Relaxed structures from a DFT study of Ta at the coincidence interface of Ir(111) with Ti-terminated TiN(111)

They can include metastable forms and reference structures, such as a clean host or a free molecule. Learned potentials proposed many of the starting structures, and made any amorphous part.

A periodic cell (Ir95N39TaTi52), relaxed in r2SCAN with the first 42 atoms held:
187
Lattice="10.8748 0 0 -5.4374 9.4178 0 5.4374 -3.1393 22.7769" pbc="T T T"
N 8.325 -2.415 18.509
N 11.258 -1.698 18.538
N 14.237 -1.001 18.509
N 6.295 -0.256 18.518
N 9.211 0.513 18.538
N 12.149 1.181 18.538
N 10.056 3.412 18.509
N 2.066 4.091 18.518
N 7.945 5.579 18.518
N -0.002 6.277 18.484
N 4.222 1.892 18.575
N 7.121 2.71 18.575
N 4.963 4.812 18.575
Ti 12.946 -2.128 19.702
Ti 5.066 -1.48 19.694
Ti 7.995 -0.733 19.702
Ti 10.873 -0.001 19.678
Ti 2.955 0.66 19.691
Ti 5.984 1.402 19.691
Ti 8.822 2.229 19.691
Ti 11.678 2.857 19.702
Ti 3.658 3.531 19.691
Ti 6.664 4.481 19.691
Ti 9.62 5.127 19.694
Ti 1.621 5.767 19.694
Ti 4.53 6.526 19.691
Ir 9.544 -0.803 21.832
Ir 12.232 -0.751 21.832
Ir 10.843 1.551 21.832
Ir -0.002 6.277 21.841
Ir 4.015 -0.765 21.875
Ir 6.721 -0.771 21.879
Ir 8.104 1.493 21.891
Ir 2.676 1.65 21.891
Ir 9.526 3.86 21.875
Ir 1.407 3.979 21.879
Ir 8.178 6.206 21.879
Ir 2.766 6.319 21.875
Ir 5.526 6.272 21.891
Ir 5.365 1.597 22.014
Ir 6.806 3.848 22.014
Ir 4.136 3.97 22.014
Ir -0.025 1.557 1.376
Ir 2.7 1.57 1.372
Ir 5.458 1.569 1.363
Ir 8.16 1.555 1.366
Ir -1.403 3.923 1.403
Ir 1.319 3.899 1.395
Ir 4.063 3.903 1.362
Ir 6.777 3.944 1.363
Ir 2.737 6.243 1.405
Ir -2.725 6.329 1.397
Ir -0.001 6.28 1.442
Ir 5.44 6.293 1.367
Ir 1.398 8.613 1.399
Ir 4.095 8.621 1.38
Ir -4.082 8.659 1.377
Ir -1.34 8.67 1.402
Ir 1.352 0.796 3.591
Ir 4.076 0.806 3.597
Ir 6.794 0.788 3.597
Ir 9.509 0.78 3.593
Ir -0.037 3.141 3.574
Ir 2.713 3.136 3.597
Ir 5.446 3.149 3.562
Ir 8.136 3.137 3.595
Ir -1.375 5.499 3.61
Ir 1.36 5.481 3.611
Ir 4.086 5.481 3.599
Ir 6.792 5.499 3.595
Ir 2.732 7.836 3.599
Ir -2.721 7.858 3.576
Ir 0.003 7.862 3.61
Ir 5.442 7.851 3.592
Ir 2.715 0.015 5.821
Ir 5.449 0.012 5.811
Ir 8.168 0.012 5.815
Ir 10.871 0.004 5.817
Ir 1.357 2.339 5.816
Ir 4.069 2.344 5.833
Ir 6.79 2.368 5.812
Ir 9.51 2.362 5.806
Ir -0.015 4.698 5.797
Ir 2.712 4.688 5.813
Ir 5.425 4.705 5.815
Ir 8.133 4.723 5.817
Ir -1.375 7.082 5.795
Ir 1.363 7.061 5.803
Ir 4.078 7.061 5.82
Ir 6.785 7.081 5.807
Ir 4.116 -0.756 8.002
Ir 6.83 -0.778 8.002
Ir 9.525 -0.801 8.043
Ir 12.231 -0.762 8.04
Ir 5.461 1.58 8.025
Ir 8.143 1.586 8.044
Ir 10.839 1.571 8.041
Ir 1.33 3.895 8.001
Ir 4.071 3.905 8.023
Ir 6.765 3.938 8.03
Ir 9.476 3.943 8.01
Ir 2.715 6.232 8.01
Ir -0.008 6.284 7.968
Ir 5.422 6.266 8.045
Ir 8.128 6.323 8.003
Ta 2.721 1.564 8.105
Ir 1.291 5.457 10.178
Ir -1.377 5.575 10.167
Ir 0.064 7.827 10.175
Ir 4.166 0.764 10.323
Ir 6.854 0.769 10.318
Ir -0.087 3.148 10.302
Ir 2.657 3.129 10.338
Ir 8.127 3.208 10.295
Ir 4.02 5.448 10.311
Ir 6.777 5.56 10.305
Ir 2.749 7.776 10.281
Ir -2.673 7.932 10.299
Ir 1.307 0.802 10.366
Ir 9.509 0.751 10.356
Ir 5.426 3.14 10.358
Ir 5.458 7.869 10.363
Ti 4.893 -1.42 12.502
Ti 7.915 -0.667 12.495
Ti 10.865 -0.014 12.519
Ti 2.871 0.738 12.488
Ti 5.813 1.476 12.505
Ti 8.796 2.123 12.485
Ti 0.893 2.879 12.512
Ti 3.823 3.642 12.508
Ti 6.69 4.285 12.492
Ti 9.649 4.93 12.492
Ti 1.778 5.874 12.499
Ti 4.632 6.548 12.489
Ti 7.487 7.185 12.494
N 0.472 4.598 13.616
N -1.689 6.701 13.613
N 1.214 7.517 13.613
N 9.596 -1.188 13.651
N 12.533 -0.521 13.65
N 4.576 0.248 13.662
N 7.509 0.994 13.68
N 10.481 1.69 13.654
N 2.545 2.411 13.685
N 5.436 3.137 13.708
N 8.365 3.834 13.666
N 3.369 5.321 13.675
N 6.254 6 13.678
Ti 6.261 -0.237 14.847
Ti 2.102 4.106 14.85
Ti 7.944 5.538 14.843
Ti -0.002 6.272 14.81
Ti 11.277 -1.703 14.874
Ti 3.329 -0.98 14.854
Ti 9.197 0.497 14.87
Ti 12.14 1.193 14.872
Ti 4.186 1.919 14.866
Ti 7.112 2.665 14.862
Ti 10.05 3.371 14.859
Ti 5.011 4.825 14.867
Ti 2.924 7.019 14.857
N 12.956 -2.189 16.088
N 5.013 -1.456 16.075
N 7.938 -0.714 16.089
N 10.872 -0.003 16.094
N 2.932 0.707 16.101
N 5.857 1.45 16.114
N 8.79 2.183 16.101
N 11.724 2.894 16.089
N 3.765 3.614 16.115
N 6.686 4.345 16.114
N 9.623 5.068 16.076
N 1.669 5.798 16.076
N 4.584 6.518 16.102
Ti 6.684 -1.928 17.326
Ti 9.605 -1.2 17.318
Ti 12.545 -0.502 17.319
Ti 4.609 0.229 17.344
Ti 7.541 0.975 17.331
Ti 10.47 1.694 17.318
Ti 2.508 2.394 17.332
Ti 8.365 3.875 17.342
Ti 0.425 4.587 17.327
Ti 3.333 5.306 17.343
Ti 6.256 6.042 17.332
Ti 9.197 6.749 17.326
Ti 5.436 3.137 17.379

A periodic cell (Ir95N39TaTi52), relaxed in r2SCAN with the first 42 atoms held:
187
Lattice="10.8748 0 0 -5.4374 9.4178 0 5.4374 -3.1393 22.7769" pbc="T T T"
N 8.325 -2.415 18.509
N 11.258 -1.698 18.538
N 14.237 -1.001 18.509
N 6.295 -0.256 18.518
N 9.211 0.513 18.538
N 12.149 1.181 18.538
N 10.056 3.412 18.509
N 2.066 4.091 18.518
N 7.945 5.579 18.518
N -0.002 6.277 18.484
N 4.222 1.892 18.575
N 7.121 2.71 18.575
N 4.963 4.812 18.575
Ti 12.946 -2.128 19.702
Ti 5.066 -1.48 19.694
Ti 7.995 -0.733 19.702
Ti 10.873 -0.001 19.678
Ti 2.955 0.66 19.691
Ti 5.984 1.402 19.691
Ti 8.822 2.229 19.691
Ti 11.678 2.857 19.702
Ti 3.658 3.531 19.691
Ti 6.664 4.481 19.691
Ti 9.62 5.127 19.694
Ti 1.621 5.767 19.694
Ti 4.53 6.526 19.691
Ir 9.544 -0.803 21.832
Ir 12.232 -0.751 21.832
Ir 10.843 1.551 21.832
Ir -0.002 6.277 21.841
Ir 4.015 -0.765 21.875
Ir 6.721 -0.771 21.879
Ir 8.104 1.493 21.891
Ir 2.676 1.65 21.891
Ir 9.526 3.86 21.875
Ir 1.407 3.979 21.879
Ir 8.178 6.206 21.879
Ir 2.766 6.319 21.875
Ir 5.526 6.272 21.891
Ir 5.365 1.597 22.014
Ir 6.806 3.848 22.014
Ir 4.136 3.97 22.014
Ir -0.024 1.557 1.378
Ir 2.701 1.569 1.364
Ir 5.458 1.571 1.371
Ir 8.161 1.556 1.364
Ir -1.409 3.921 1.399
Ir 1.322 3.896 1.397
Ir 4.066 3.903 1.362
Ir 6.779 3.946 1.363
Ir 2.739 6.243 1.405
Ir -2.728 6.327 1.399
Ir -0.003 6.285 1.439
Ir 5.442 6.293 1.368
Ir 1.399 8.614 1.397
Ir 4.096 8.621 1.38
Ir -4.08 8.659 1.379
Ir -1.342 8.671 1.402
Ir 1.354 0.796 3.591
Ir 4.081 0.804 3.599
Ir 6.796 0.788 3.597
Ir 9.506 0.781 3.592
Ir -0.023 3.134 3.598
Ir 2.699 3.146 3.568
Ir 5.434 3.139 3.594
Ir 8.149 3.144 3.571
Ir -1.374 5.499 3.608
Ir 1.359 5.484 3.606
Ir 4.087 5.482 3.598
Ir 6.792 5.495 3.597
Ir 0.006 7.845 3.584
Ir 2.731 7.839 3.6
Ir -2.719 7.873 3.6
Ir 5.443 7.85 3.591
Ir 2.72 0.007 5.816
Ir 5.451 0.019 5.816
Ir 8.168 0.007 5.811
Ir 10.873 0.008 5.822
Ir 1.358 2.347 5.805
Ir 4.086 2.346 5.827
Ir 6.787 2.357 5.834
Ir 9.504 2.362 5.809
Ir -0.011 4.703 5.806
Ir 2.713 4.687 5.805
Ir 5.426 4.709 5.822
Ir 8.136 4.717 5.805
Ir -1.363 7.081 5.796
Ir 1.36 7.066 5.794
Ir 4.073 7.062 5.819
Ir 6.783 7.076 5.816
Ir 4.107 -0.762 8.005
Ir 6.839 -0.778 8
Ir 9.524 -0.797 8.042
Ir 12.246 -0.759 8.045
Ir 2.726 1.571 8.041
Ir 8.158 1.583 8.033
Ir 10.856 1.573 8.046
Ir 1.342 3.889 8.005
Ir 4.073 3.908 8.025
Ir 6.773 3.943 8.026
Ir 9.468 3.947 8.01
Ir 2.716 6.243 8.011
Ir -0.006 6.289 7.966
Ir 5.424 6.265 8.044
Ir 8.127 6.316 8.007
Ta 5.457 1.581 8.085
Ir 1.299 5.459 10.165
Ir -1.376 5.573 10.168
Ir 0.064 7.834 10.172
Ir 4.138 0.775 10.329
Ir 6.872 0.755 10.329
Ir -0.09 3.15 10.286
Ir 2.676 3.103 10.316
Ir 8.126 3.212 10.31
Ir 4.021 5.448 10.312
Ir 6.779 5.563 10.323
Ir 2.754 7.777 10.296
Ir -2.676 7.926 10.297
Ir 5.465 7.873 10.347
Ir 1.333 0.807 10.367
Ir 9.52 0.754 10.351
Ir 5.437 3.166 10.362
Ti 4.887 -1.412 12.497
Ti 7.924 -0.675 12.51
Ti 10.871 -0.006 12.511
Ti 2.865 0.729 12.504
Ti 5.789 1.482 12.489
Ti 8.796 2.122 12.485
Ti 0.898 2.883 12.496
Ti 3.802 3.642 12.507
Ti 6.7 4.289 12.507
Ti 9.644 4.934 12.494
Ti 1.776 5.874 12.496
Ti 4.634 6.549 12.486
Ti 7.487 7.183 12.498
N 0.469 4.599 13.612
N -1.689 6.702 13.614
N 1.214 7.518 13.612
N 9.597 -1.189 13.652
N 12.532 -0.519 13.653
N 4.575 0.248 13.672
N 7.504 0.994 13.675
N 10.484 1.692 13.65
N 2.542 2.41 13.682
N 5.434 3.139 13.705
N 8.364 3.833 13.671
N 3.367 5.322 13.674
N 6.253 6.001 13.683
Ti 6.261 -0.235 14.843
Ti 7.944 5.538 14.849
Ti -0.002 6.275 14.809
Ti 11.274 -1.7 14.872
Ti 3.328 -0.982 14.859
Ti 9.201 0.497 14.872
Ti 12.136 1.197 14.874
Ti 4.186 1.922 14.866
Ti 7.108 2.659 14.86
Ti 10.049 3.372 14.854
Ti 2.097 4.105 14.85
Ti 5.009 4.824 14.866
Ti 2.925 7.015 14.857
N 12.955 -2.189 16.09
N 5.014 -1.456 16.075
N 7.937 -0.714 16.087
N 10.872 -0.003 16.096
N 2.931 0.708 16.102
N 5.857 1.45 16.114
N 8.789 2.183 16.1
N 11.722 2.895 16.09
N 3.764 3.614 16.114
N 6.686 4.343 16.114
N 9.623 5.068 16.076
N 1.668 5.797 16.076
N 4.583 6.518 16.102
Ti 6.684 -1.928 17.325
Ti 9.604 -1.2 17.318
Ti 12.544 -0.502 17.319
Ti 4.609 0.229 17.342
Ti 7.541 0.976 17.333
Ti 10.469 1.695 17.317
Ti 2.509 2.393 17.333
Ti 8.365 3.874 17.342
Ti 0.424 4.587 17.326
Ti 3.332 5.305 17.343
Ti 6.255 6.042 17.333
Ti 9.197 6.749 17.328
Ti 5.436 3.138 17.38

A periodic cell (Ir95N39TaTi52), relaxed in r2SCAN with the first 42 atoms held:
187
Lattice="10.8748 0 0 -5.4374 9.4178 0 5.4374 -3.1393 22.7769" pbc="T T T"
N 8.325 -2.415 18.509
N 11.258 -1.698 18.538
N 14.237 -1.001 18.509
N 6.295 -0.256 18.518
N 9.211 0.513 18.538
N 12.149 1.181 18.538
N 10.056 3.412 18.509
N 2.066 4.091 18.518
N 7.945 5.579 18.518
N -0.002 6.277 18.484
N 4.222 1.892 18.575
N 7.121 2.71 18.575
N 4.963 4.812 18.575
Ti 12.946 -2.128 19.702
Ti 5.066 -1.48 19.694
Ti 7.995 -0.733 19.702
Ti 10.873 -0.001 19.678
Ti 2.955 0.66 19.691
Ti 5.984 1.402 19.691
Ti 8.822 2.229 19.691
Ti 11.678 2.857 19.702
Ti 3.658 3.531 19.691
Ti 6.664 4.481 19.691
Ti 9.62 5.127 19.694
Ti 1.621 5.767 19.694
Ti 4.53 6.526 19.691
Ir 9.544 -0.803 21.832
Ir 12.232 -0.751 21.832
Ir 10.843 1.551 21.832
Ir -0.002 6.277 21.841
Ir 4.015 -0.765 21.875
Ir 6.721 -0.771 21.879
Ir 8.104 1.493 21.891
Ir 2.676 1.65 21.891
Ir 9.526 3.86 21.875
Ir 1.407 3.979 21.879
Ir 8.178 6.206 21.879
Ir 2.766 6.319 21.875
Ir 5.526 6.272 21.891
Ir 5.365 1.597 22.014
Ir 6.806 3.848 22.014
Ir 4.136 3.97 22.014
Ir -0.027 1.559 1.375
Ir 2.699 1.568 1.363
Ir 5.46 1.568 1.363
Ir 8.16 1.556 1.363
Ir -1.406 3.923 1.404
Ir 1.316 3.899 1.399
Ir 4.064 3.902 1.365
Ir 6.781 3.945 1.365
Ir 2.736 6.242 1.403
Ir -2.726 6.324 1.4
Ir -0.004 6.278 1.442
Ir 5.443 6.292 1.365
Ir 1.397 8.611 1.396
Ir 4.095 8.62 1.384
Ir -4.081 8.656 1.376
Ir -1.342 8.667 1.404
Ir 1.364 0.8 3.564
Ir 4.077 0.8 3.597
Ir 6.785 0.792 3.569
Ir 9.508 0.774 3.59
Ir -0.023 3.128 3.6
Ir 2.712 3.137 3.595
Ir 5.434 3.137 3.592
Ir 8.137 3.132 3.599
Ir -1.375 5.497 3.61
Ir 1.363 5.483 3.61
Ir 4.09 5.464 3.567
Ir 6.789 5.497 3.597
Ir 2.735 7.835 3.6
Ir 5.439 7.848 3.592
Ir -2.724 7.869 3.6
Ir 0.007 7.858 3.61
Ir 2.712 0.007 5.809
Ir 5.456 0.01 5.807
Ir 8.172 0.001 5.814
Ir 10.864 -0.002 5.823
Ir 1.351 2.334 5.806
Ir 4.078 2.347 5.826
Ir 6.795 2.356 5.812
Ir 9.508 2.353 5.813
Ir -0.008 4.698 5.803
Ir 2.72 4.692 5.805
Ir 5.421 4.712 5.816
Ir 8.131 4.718 5.815
Ir -1.369 7.081 5.804
Ir 1.368 7.062 5.8
Ir 4.075 7.071 5.826
Ir 6.778 7.076 5.813
Ir 4.109 -0.757 8.01
Ir 6.833 -0.788 8.001
Ir 12.24 -0.766 8.042
Ir 2.722 1.568 8.043
Ir 5.46 1.578 8.03
Ir 8.147 1.584 8.041
Ir 10.848 1.577 8.039
Ir 1.337 3.893 8.005
Ir 4.074 3.907 8.031
Ir 6.776 3.932 8.031
Ir 9.471 3.939 8.008
Ir 2.713 6.228 8.005
Ir -0.005 6.278 7.965
Ir 5.428 6.265 8.041
Ir 8.128 6.315 8.001
Ta 9.523 -0.8 8.097
Ir 1.289 5.448 10.182
Ir -1.378 5.561 10.163
Ir 0.055 7.816 10.171
Ir 4.145 0.768 10.3
Ir 6.857 0.754 10.318
Ir -0.094 3.149 10.299
Ir 2.663 3.103 10.303
Ir 5.437 3.14 10.339
Ir 8.13 3.201 10.31
Ir 4.024 5.446 10.315
Ir 6.786 5.552 10.314
Ir 2.724 7.751 10.313
Ir -2.67 7.921 10.297
Ir 1.319 0.798 10.36
Ir 9.509 0.769 10.355
Ir 5.496 7.854 10.379
Ti 4.897 -1.41 12.497
Ti 7.929 -0.652 12.512
Ti 10.872 -0.009 12.518
Ti 2.876 0.727 12.483
Ti 5.804 1.476 12.492
Ti 8.797 2.138 12.501
Ti 0.9 2.884 12.499
Ti 3.812 3.643 12.492
Ti 6.686 4.288 12.494
Ti 9.646 4.937 12.495
Ti 1.768 5.867 12.512
Ti 4.621 6.549 12.499
Ti 7.491 7.182 12.504
N 12.536 -0.52 13.65
N 0.47 4.599 13.617
N -1.686 6.706 13.614
N 1.216 7.522 13.61
N 9.597 -1.185 13.657
N 4.577 0.251 13.666
N 7.507 1.001 13.682
N 10.487 1.695 13.651
N 2.545 2.409 13.675
N 5.434 3.137 13.701
N 8.363 3.837 13.67
N 3.367 5.319 13.675
N 6.252 6.001 13.68
Ti 6.262 -0.235 14.846
Ti 2.103 4.105 14.849
Ti 7.942 5.537 14.846
Ti -0.003 6.277 14.811
Ti 11.276 -1.7 14.872
Ti 3.329 -0.98 14.856
Ti 9.203 0.5 14.875
Ti 12.141 1.196 14.87
Ti 4.186 1.923 14.862
Ti 7.109 2.664 14.863
Ti 10.055 3.375 14.857
Ti 5.008 4.825 14.863
Ti 2.922 7.019 14.859
N 12.956 -2.188 16.088
N 5.014 -1.454 16.076
N 7.938 -0.712 16.09
N 10.874 -0.002 16.096
N 2.933 0.709 16.1
N 5.856 1.451 16.113
N 8.79 2.185 16.101
N 11.725 2.894 16.089
N 3.765 3.614 16.113
N 6.684 4.345 16.114
N 9.623 5.069 16.076
N 1.668 5.798 16.077
N 4.584 6.518 16.102
Ti 6.684 -1.928 17.327
Ti 9.605 -1.2 17.318
Ti 12.545 -0.501 17.319
Ti 4.608 0.23 17.342
Ti 7.541 0.976 17.334
Ti 10.47 1.695 17.319
Ti 2.509 2.394 17.332
Ti 8.366 3.875 17.343
Ti 0.425 4.588 17.326
Ti 3.332 5.306 17.342
Ti 6.257 6.042 17.333
Ti 9.197 6.749 17.327
Ti 5.435 3.137 17.379

A periodic cell (Ir95N39TaTi52), relaxed in r2SCAN with the first 42 atoms held:
187
Lattice="10.8748 0 0 -5.4374 9.4178 0 5.4374 -3.1393 22.7769" pbc="T T T"
N 8.325 -2.415 18.509
N 11.258 -1.698 18.538
N 14.237 -1.001 18.509
N 6.295 -0.256 18.518
N 9.211 0.513 18.538
N 12.149 1.181 18.538
N 10.056 3.412 18.509
N 2.066 4.091 18.518
N 7.945 5.579 18.518
N -0.002 6.277 18.484
N 4.222 1.892 18.575
N 7.121 2.71 18.575
N 4.963 4.812 18.575
Ti 12.946 -2.128 19.702
Ti 5.066 -1.48 19.694
Ti 7.995 -0.733 19.702
Ti 10.873 -0.001 19.678
Ti 2.955 0.66 19.691
Ti 5.984 1.402 19.691
Ti 8.822 2.229 19.691
Ti 11.678 2.857 19.702
Ti 3.658 3.531 19.691
Ti 6.664 4.481 19.691
Ti 9.62 5.127 19.694
Ti 1.621 5.767 19.694
Ti 4.53 6.526 19.691
Ir 9.544 -0.803 21.832
Ir 12.232 -0.751 21.832
Ir 10.843 1.551 21.832
Ir -0.002 6.277 21.841
Ir 4.015 -0.765 21.875
Ir 6.721 -0.771 21.879
Ir 8.104 1.493 21.891
Ir 2.676 1.65 21.891
Ir 9.526 3.86 21.875
Ir 1.407 3.979 21.879
Ir 8.178 6.206 21.879
Ir 2.766 6.319 21.875
Ir 5.526 6.272 21.891
Ir 5.365 1.597 22.014
Ir 6.806 3.848 22.014
Ir 4.136 3.97 22.014
Ir -0.018 1.56 1.377
Ir 2.707 1.573 1.363
Ir 5.462 1.574 1.362
Ir 8.163 1.558 1.363
Ir -1.401 3.928 1.403
Ir 1.324 3.901 1.399
Ir 4.068 3.905 1.367
Ir 6.782 3.948 1.365
Ir 2.743 6.244 1.405
Ir -2.722 6.327 1.397
Ir 0.003 6.281 1.439
Ir 5.446 6.294 1.367
Ir 1.402 8.613 1.396
Ir 4.1 8.621 1.379
Ir -4.075 8.66 1.375
Ir -1.336 8.672 1.407
Ir 1.347 0.805 3.565
Ir 4.088 0.803 3.597
Ir 6.819 0.797 3.565
Ir 9.516 0.781 3.592
Ir -0.016 3.137 3.599
Ir 2.722 3.139 3.596
Ir 5.442 3.14 3.595
Ir 8.144 3.14 3.6
Ir -1.368 5.486 3.585
Ir 1.365 5.488 3.61
Ir 4.095 5.486 3.596
Ir 6.801 5.503 3.596
Ir 2.738 7.843 3.6
Ir -2.711 7.875 3.597
Ir 0.011 7.865 3.608
Ir 5.452 7.853 3.591
Ir 2.733 0.005 5.819
Ir 5.449 0.005 5.83
Ir 8.171 0.015 5.806
Ir 10.886 0.009 5.81
Ir 1.361 2.34 5.805
Ir 4.087 2.35 5.821
Ir 6.806 2.362 5.815
Ir 9.517 2.362 5.819
Ir -0.009 4.711 5.797
Ir 2.72 4.692 5.814
Ir 5.439 4.714 5.824
Ir 8.149 4.73 5.807
Ir -1.357 7.087 5.803
Ir 1.377 7.066 5.798
Ir 4.087 7.071 5.818
Ir 6.794 7.082 5.812
Ir 6.859 -0.775 7.996
Ir 9.537 -0.795 8.045
Ir 12.245 -0.758 8.038
Ir 2.742 1.58 8.041
Ir 5.468 1.591 8.025
Ir 8.153 1.59 8.043
Ir 10.866 1.574 8.043
Ir 1.345 3.897 8.003
Ir 4.086 3.902 8.03
Ir 6.787 3.947 8.035
Ir 9.484 3.959 8.009
Ir 2.729 6.243 8.003
Ir 0.012 6.289 7.966
Ir 5.443 6.277 8.042
Ir 8.14 6.321 8.003
Ta 4.12 -0.757 8.06
Ir 1.32 5.46 10.17
Ir -1.355 5.59 10.177
Ir 0.105 7.829 10.203
Ir 4.149 0.809 10.33
Ir 6.862 0.776 10.318
Ir 9.526 0.761 10.341
Ir 2.678 3.12 10.313
Ir -0.072 3.16 10.283
Ir 8.144 3.225 10.299
Ir 4.044 5.453 10.292
Ir 6.795 5.571 10.323
Ir 2.778 7.775 10.287
Ir -2.658 7.936 10.318
Ir 1.351 0.809 10.361
Ir 5.451 3.154 10.354
Ir 5.48 7.876 10.36
Ti 4.864 -1.406 12.506
Ti 7.909 -0.672 12.495
Ti 10.869 -0.011 12.509
Ti 2.87 0.715 12.507
Ti 5.811 1.473 12.502
Ti 8.794 2.119 12.481
Ti 0.902 2.877 12.497
Ti 3.817 3.642 12.494
Ti 6.691 4.282 12.498
Ti 9.637 4.928 12.495
Ti 1.77 5.867 12.5
Ti 4.626 6.548 12.488
Ti 7.476 7.174 12.507
N 9.59 -1.189 13.647
N 10.482 1.69 13.647
N 0.467 4.595 13.61
N -1.695 6.694 13.618
N 1.205 7.514 13.607
N 12.526 -0.521 13.655
N 4.574 0.25 13.676
N 7.505 0.991 13.68
N 2.545 2.408 13.679
N 5.435 3.134 13.708
N 8.361 3.829 13.67
N 3.365 5.319 13.669
N 6.252 5.999 13.683
Ti 6.258 -0.24 14.845
Ti 2.101 4.103 14.846
Ti -0.006 6.271 14.81
Ti 11.271 -1.7 14.871
Ti 3.326 -0.985 14.862
Ti 9.198 0.496 14.867
Ti 12.136 1.194 14.874
Ti 4.185 1.921 14.867
Ti 7.11 2.66 14.864
Ti 10.05 3.368 14.853
Ti 5.007 4.824 14.863
Ti 7.939 5.532 14.852
Ti 2.922 7.016 14.857
N 12.953 -2.191 16.091
N 5.012 -1.458 16.077
N 7.937 -0.716 16.087
N 10.87 -0.004 16.095
N 2.93 0.707 16.102
N 5.856 1.448 16.114
N 8.789 2.181 16.1
N 11.723 2.894 16.088
N 3.763 3.614 16.114
N 6.683 4.342 16.115
N 9.622 5.066 16.076
N 1.667 5.796 16.075
N 4.581 6.516 16.101
Ti 6.683 -1.929 17.325
Ti 9.603 -1.202 17.318
Ti 12.545 -0.502 17.319
Ti 4.608 0.229 17.343
Ti 7.541 0.974 17.331
Ti 10.467 1.694 17.316
Ti 2.508 2.394 17.334
Ti 8.366 3.874 17.343
Ti 0.424 4.586 17.325
Ti 3.331 5.305 17.342
Ti 6.254 6.041 17.332
Ti 9.197 6.749 17.329
Ti 5.436 3.137 17.379
